Relaxed crystal structures

Nb3Cr2In (P63/mmc), relaxed in r2SCAN:
{"group": "P6_3/mmc", "cell": {"a": 4.514, "c": 11.768}, "sites": [["Nb", "2a", 0, 0, 0], ["Nb", "4f", "1/3", "2/3", 0.0954], ["Cr", "4f", "1/3", "2/3", 0.6418], ["In", "2b", 0, 0, 0.25]]}

Nb3Cr2In (Fd-3m), relaxed in r2SCAN:
{"group": "Fd-3m", "origin": 2, "cell": {"a": 11.857}, "sites": [["Nb", "48f", 0.3117, 0.125, 0.125], ["Cr", "32e", 0.2752, 0.2752, 0.2752], ["In", "16d", 0.5, 0.5, 0.5]]}

Nb3Cr2In (Pm), relaxed in r2SCAN:
{"group": "Pm", "cell": {"a": 2.788, "b": 4.485, "c": 16.534, "beta": 93.7}, "sites": [["Nb", "1a", 0, 0, 0], ["Nb", "1a", 0.1254, 0, 0.4621], ["Nb", "1a", 0.3359, 0, 0.6451], ["Nb", "1a", 0.7767, 0, 0.8134], ["Nb", "1b", 0.0556, 0.5, 0.7297], ["Nb", "1b", 0.678, 0.5, 0.0848], ["Cr", "1a", 0.3946, 0, 0.1638], ["Cr", "1a", 0.7837, 0, 0.3096], ["Cr", "1b", 0.0969, 0.5, 0.2396], ["Cr", "1b", 0.478, 0.5, 0.3793], ["In", "1b", 0.3876, 0.5, 0.9067], ["In", "1b", 0.7192, 0.5, 0.5526]]}

Nb3In (P2/m), relaxed in r2SCAN:
{"group": "P2/m", "cell": {"a": 2.854, "b": 4.748, "c": 5.646, "beta": 99.78}, "sites": [["In", "1a", 0, 0, 0], ["Nb", "2n", 0.7372, 0.5, 0.2655], ["Nb", "1g", 0.5, 0, 0.5]]}

Nb3Cr2In (P-1), relaxed in r2SCAN:
{"group": "P-1", "cell": {"a": 2.878, "b": 8.306, "c": 51.094, "alpha": 91.66, "beta": 89.6, "gamma": 90.57}, "sites": [["Cr", "2i", 0.2475, 0.0037, 0.0207], ["Cr", "2i", 0.7457, 0.2535, 0.0206], ["Cr", "2i", 0.2475, 0.5036, 0.0206], ["Cr", "2i", 0.7492, 0.7538, 0.0206], ["Cr", "2i", 0.7423, 0.0111, 0.062], ["Cr", "2i", 0.2381, 0.262, 0.0619], ["Cr", "2i", 0.7428, 0.5109, 0.0618], ["Cr", "2i", 0.2462, 0.7601, 0.0618], ["Cr", "2i", 0.2367, 0.018, 0.103], ["Cr", "2i", 0.7173, 0.2716, 0.1029], ["Cr", "2i", 0.2386, 0.5193, 0.1037], ["Cr", "2i", 0.7561, 0.765, 0.1026], ["Nb", "2i", 0.1194, 0.2009, 0.1504], ["Nb", "2i", 0.7344, 0.5241, 0.1493], ["Nb", "2i", 0.3298, 0.8431, 0.1491], ["Nb", "2i", 0.0395, 0.6959, 0.1959], ["Nb", "2i", 0.714, 0.0274, 0.1932], ["Nb", "2i", 0.3918, 0.3625, 0.1941], ["In", "2i", 0.03, 0.2028, 0.2416], ["Nb", "2i", 0.6982, 0.5398, 0.2394], ["Nb", "2i", 0.371, 0.8664, 0.2393], ["In", "2i", 0.0255, 0.7128, 0.2879], ["Nb", "2i", 0.65, 0.0439, 0.2875], ["Nb", "2i", 0.3993, 0.3807, 0.2875], ["In", "2i", 0.021, 0.2204, 0.3344], ["Nb", "2i", 0.6615, 0.5535, 0.3348], ["Nb", "2i", 0.38, 0.8873, 0.3348], ["In", "2i", 0.014, 0.729, 0.382], ["Nb", "2i", 0.6539, 0.0629, 0.3819], ["Nb", "2i", 0.3747, 0.3952, 0.3819], ["In", "2i", 0.0085, 0.2375, 0.4292], ["Nb", "2i", 0.644, 0.5708, 0.4291], ["Nb", "2i", 0.3724, 0.9041, 0.4292], ["In", "2i", 0.0028, 0.7458, 0.4763], ["Nb", "2i", 0.64, 0.0793, 0.4764], ["Nb", "2i", 0.366, 0.4123, 0.4764]]}

Nb2In (P-3m1), relaxed in r2SCAN:
{"group": "P-3m1", "cell": {"a": 4.83, "c": 2.83}, "sites": [["In", "1a", 0, 0, 0], ["Nb", "2d", "1/3", "2/3", 0.3588]]}

Nb3Cr2In (P-1), relaxed in r2SCAN:
{"group": "P-1", "cell": {"a": 4.902, "b": 4.9, "c": 51.065, "alpha": 89.06, "beta": 91.31, "gamma": 87.06}, "sites": [["Cr", "2i", 0.2183, 0.1155, 0.0053], ["Cr", "2i", 0.6543, 0.3467, 0.0159], ["Cr", "2i", 0.0905, 0.5782, 0.0266], ["Cr", "2i", 0.5266, 0.8091, 0.0372], ["Cr", "2i", 0.9624, 0.0404, 0.0477], ["Cr", "2i", 0.3987, 0.2712, 0.0583], ["Cr", "2i", 0.8344, 0.5036, 0.069], ["Cr", "2i", 0.2726, 0.7343, 0.08], ["Cr", "2i", 0.7087, 0.9669, 0.0907], ["Cr", "2i", 0.1485, 0.1931, 0.1], ["Cr", "2i", 0.5653, 0.4253, 0.1111], ["Cr", "2i", 0.0139, 0.6639, 0.1216], ["Nb", "2i", 0.9176, 0.2057, 0.1468], ["Nb", "2i", 0.4585, 0.866, 0.1402], ["Nb", "2i", 0.9294, 0.7606, 0.1745], ["Nb", "2i", 0.4117, 0.3564, 0.169], ["In", "2i", 0.9275, 0.2708, 0.2059], ["In", "2i", 0.4293, 0.828, 0.2051], ["Nb", "2i", 0.936, 0.7779, 0.2388], ["Nb", "2i", 0.4357, 0.3125, 0.239], ["Nb", "2i", 0.9426, 0.2885, 0.2675], ["Nb", "2i", 0.4428, 0.7931, 0.2676], ["Nb", "2i", 0.9493, 0.786, 0.2961], ["Nb", "2i", 0.4499, 0.288, 0.296], ["In", "2i", 0.9581, 0.2807, 0.3294], ["In", "2i", 0.4572, 0.7819, 0.3294], ["Nb", "2i", 0.9656, 0.7749, 0.3627], ["Nb", "2i", 0.4662, 0.2758, 0.3627], ["Nb", "2i", 0.9732, 0.27, 0.3913], ["Nb", "2i", 0.4729, 0.77, 0.3913], ["Nb", "2i", 0.9802, 0.7646, 0.42], ["Nb", "2i", 0.4802, 0.2647, 0.4199], ["In", "2i", 0.9885, 0.2585, 0.4535], ["In", "2i", 0.4885, 0.7586, 0.4535], ["Nb", "2i", 0.9967, 0.7524, 0.4868], ["Nb", "2i", 0.4967, 0.2524, 0.4868]]}

Nb3Cr2In (P-1), relaxed in r2SCAN:
{"group": "P-1", "cell": {"a": 4.885, "b": 4.914, "c": 55.353, "alpha": 92.28, "beta": 91.86, "gamma": 87.58}, "sites": [["Cr", "2i", 0.2186, 0.1187, 0.0049], ["Cr", "2i", 0.6554, 0.3558, 0.0147], ["Cr", "2i", 0.0929, 0.5933, 0.0245], ["Cr", "2i", 0.5298, 0.8305, 0.0343], ["Cr", "2i", 0.9669, 0.0684, 0.0442], ["Cr", "2i", 0.404, 0.3053, 0.054], ["Cr", "2i", 0.8399, 0.5423, 0.0635], ["Cr", "2i", 0.279, 0.7801, 0.0736], ["Cr", "2i", 0.7143, 0.0178, 0.0831], ["Cr", "2i", 0.1528, 0.2542, 0.0933], ["Cr", "2i", 0.5893, 0.491, 0.1034], ["Cr", "2i", 0.0242, 0.7248, 0.1112], ["Cr", "2i", 0.8925, 0.2348, 0.1307], ["Nb", "2i", 0.4472, 0.9452, 0.1268], ["Nb", "2i", 0.8967, 0.7696, 0.1556], ["Nb", "2i", 0.3573, 0.4281, 0.1504], ["In", "2i", 0.8874, 0.3133, 0.1848], ["In", "2i", 0.3966, 0.9035, 0.1843], ["Nb", "2i", 0.9043, 0.8466, 0.2154], ["Nb", "2i", 0.3994, 0.4004, 0.2157], ["Nb", "2i", 0.9097, 0.3823, 0.2421], ["Nb", "2i", 0.4109, 0.8903, 0.2421], ["Nb", "2i", 0.9186, 0.8983, 0.2684], ["Nb", "2i", 0.4195, 0.4003, 0.2682], ["In", "2i", 0.9302, 0.4121, 0.2992], ["In", "2i", 0.4293, 0.9134, 0.2992], ["Nb", "2i", 0.9402, 0.9255, 0.3299], ["Nb", "2i", 0.4409, 0.4268, 0.3301], ["Nb", "2i", 0.9499, 0.4376, 0.3564], ["Nb", "2i", 0.4498, 0.9377, 0.3564], ["Nb", "2i", 0.9594, 0.9492, 0.3832], ["Nb", "2i", 0.4591, 0.4492, 0.3828], ["In", "2i", 0.9699, 0.4624, 0.4137], ["In", "2i", 0.47, 0.9626, 0.4137], ["Nb", "2i", 0.9805, 0.9755, 0.4438], ["Nb", "2i", 0.4811, 0.4763, 0.4456], ["Nb", "2i", 0.9895, 0.4867, 0.4694], ["Nb", "2i", 0.4893, 0.9865, 0.4694], ["In", "1b", 0, 0, 0.5], ["Nb", "1h", 0.5, 0.5, 0.5]]}

Nb3Cr2In (P-1), relaxed in r2SCAN:
{"group": "P-1", "cell": {"a": 4.956, "b": 5.309, "c": 51.524, "alpha": 89.14, "beta": 90.13, "gamma": 114.27}, "sites": [["Cr", "2i", 0.1237, 0.3717, 0.0204], ["Cr", "2i", 0.6242, 0.3718, 0.0204], ["Cr", "2i", 0.1241, 0.8719, 0.0203], ["Cr", "2i", 0.6239, 0.8713, 0.0203], ["Cr", "2i", 0.3717, 0.1149, 0.0611], ["Cr", "2i", 0.8722, 0.1143, 0.0611], ["Cr", "2i", 0.3723, 0.6154, 0.0611], ["Cr", "2i", 0.872, 0.6155, 0.0611], ["Cr", "2i", 0.1306, 0.3608, 0.1016], ["Cr", "2i", 0.6135, 0.3541, 0.102], ["Cr", "2i", 0.1094, 0.8388, 0.1022], ["Cr", "2i", 0.6233, 0.8773, 0.1019], ["Nb", "2i", 0.2608, 0.0371, 0.1479], ["Nb", "2i", 0.5789, 0.6797, 0.1479], ["Nb", "2i", 0.913, 0.351, 0.1488], ["Nb", "2i", 0.7569, 0.0318, 0.1937], ["Nb", "2i", 0.093, 0.7029, 0.1921], ["Nb", "2i", 0.428, 0.3735, 0.191], ["In", "2i", 0.2626, 0.0413, 0.2387], ["Nb", "2i", 0.5922, 0.6932, 0.2375], ["Nb", "2i", 0.9369, 0.3951, 0.2377], ["In", "2i", 0.7598, 0.0357, 0.2861], ["Nb", "2i", 0.0805, 0.6729, 0.2854], ["Nb", "2i", 0.4392, 0.3988, 0.2853], ["In", "2i", 0.2575, 0.0274, 0.3331], ["Nb", "2i", 0.5756, 0.6619, 0.3332], ["Nb", "2i", 0.9391, 0.3919, 0.3333], ["In", "2i", 0.7554, 0.0193, 0.3809], ["Nb", "2i", 0.0742, 0.6554, 0.3808], ["Nb", "2i", 0.4367, 0.3835, 0.3808], ["In", "2i", 0.2533, 0.0118, 0.4285], ["Nb", "2i", 0.5723, 0.6478, 0.4285], ["Nb", "2i", 0.9343, 0.3759, 0.4285], ["In", "2i", 0.751, 0.0039, 0.4761], ["Nb", "2i", 0.0705, 0.6406, 0.4762], ["Nb", "2i", 0.4316, 0.3673, 0.4762]]}

Nb3Cr2In (P42/mmc), relaxed in r2SCAN:
{"group": "P4_2/mmc", "cell": {"a": 5.172, "c": 15.61}, "sites": [["Cr", "2c", 0, 0.5, 0], ["Cr", "2e", 0, 0, 0.25], ["Cr", "4g", 0, 0, 0.0787], ["In", "4i", 0, 0.5, 0.3311], ["Nb", "4k", 0.2614, 0.5, 0.5], ["Nb", "8p", 0.5, 0.2459, 0.3399]]}

Nb3Cr2In (P-1), relaxed in r2SCAN:
{"group": "P-1", "cell": {"a": 4.873, "b": 4.904, "c": 51.363, "alpha": 89.05, "beta": 90.96, "gamma": 87.81}, "sites": [["Cr", "2i", 0.2176, 0.1155, 0.0052], ["Cr", "2i", 0.6538, 0.3471, 0.0159], ["Cr", "2i", 0.0894, 0.5779, 0.0265], ["Cr", "2i", 0.5243, 0.8092, 0.037], ["Cr", "2i", 0.9605, 0.0401, 0.0476], ["Cr", "2i", 0.3948, 0.2716, 0.058], ["Cr", "2i", 0.8336, 0.5032, 0.0687], ["Cr", "2i", 0.2663, 0.7357, 0.0798], ["Cr", "2i", 0.7052, 0.9673, 0.0896], ["Cr", "2i", 0.1381, 0.1951, 0.1006], ["Cr", "2i", 0.5771, 0.4358, 0.1092], ["Cr", "2i", 0.4502, 0.9376, 0.1321], ["Nb", "2i", 0.0066, 0.6344, 0.1269], ["Nb", "2i", 0.4531, 0.4887, 0.1616], ["In", "2i", 0.9492, 0.0997, 0.159], ["Nb", "2i", 0.4525, 0.0365, 0.1928], ["Nb", "2i", 0.9458, 0.5612, 0.1925], ["Nb", "2i", 0.4469, 0.5444, 0.2191], ["Nb", "2i", 0.9528, 0.0543, 0.2206], ["In", "2i", 0.4578, 0.0398, 0.253], ["In", "2i", 0.953, 0.5482, 0.253], ["Nb", "2i", 0.4597, 0.5358, 0.2863], ["Nb", "2i", 0.9628, 0.0412, 0.2859], ["Nb", "2i", 0.4664, 0.0335, 0.3148], ["Nb", "2i", 0.9661, 0.5337, 0.3148], ["Nb", "2i", 0.4711, 0.5283, 0.3431], ["Nb", "2i", 0.9711, 0.0286, 0.3433], ["In", "2i", 0.4773, 0.0224, 0.3765], ["In", "2i", 0.9772, 0.5225, 0.3765], ["Nb", "2i", 0.4834, 0.5164, 0.4098], ["Nb", "2i", 0.9834, 0.0165, 0.4098], ["Nb", "2i", 0.4887, 0.0112, 0.4383], ["Nb", "2i", 0.9886, 0.5112, 0.4383], ["Nb", "2i", 0.4939, 0.506, 0.4667], ["Nb", "2i", 0.9939, 0.006, 0.4667], ["In", "1f", 0.5, 0, 0.5], ["In", "1g", 0, 0.5, 0.5]]}

Nb3Cr2In (P42/mmc), no spin, relaxed in r2SCAN:
{"group": "P4_2/mmc", "cell": {"a": 5.082, "c": 15.258}, "sites": [["Cr", "2c", 0, 0.5, 0], ["Cr", "2e", 0, 0, 0.25], ["Cr", "4g", 0, 0, 0.0708], ["In", "4i", 0, 0.5, 0.3315], ["Nb", "4k", 0.2556, 0.5, 0.5], ["Nb", "8p", 0.5, 0.2403, 0.3399]]}

Nb3Cr2In (Pmma), relaxed in r2SCAN:
{"group": "Pmma", "cell": {"a": 4.086, "b": 4.128, "c": 23.951}, "sites": [["Nb", "2e", 0.25, 0, 0.0468], ["Nb", "2e", 0.25, 0, 0.233], ["Nb", "2e", 0.25, 0, 0.6705], ["Nb", "2e", 0.25, 0, 0.8607], ["Nb", "2f", 0.25, 0.5, 0.141], ["Nb", "2f", 0.25, 0.5, 0.3293], ["Cr", "2e", 0.25, 0, 0.4093], ["Cr", "2e", 0.25, 0, 0.5321], ["Cr", "2f", 0.25, 0.5, 0.4681], ["Cr", "2f", 0.25, 0.5, 0.5912], ["In", "2f", 0.25, 0.5, 0.7658], ["In", "2f", 0.25, 0.5, 0.9509]]}
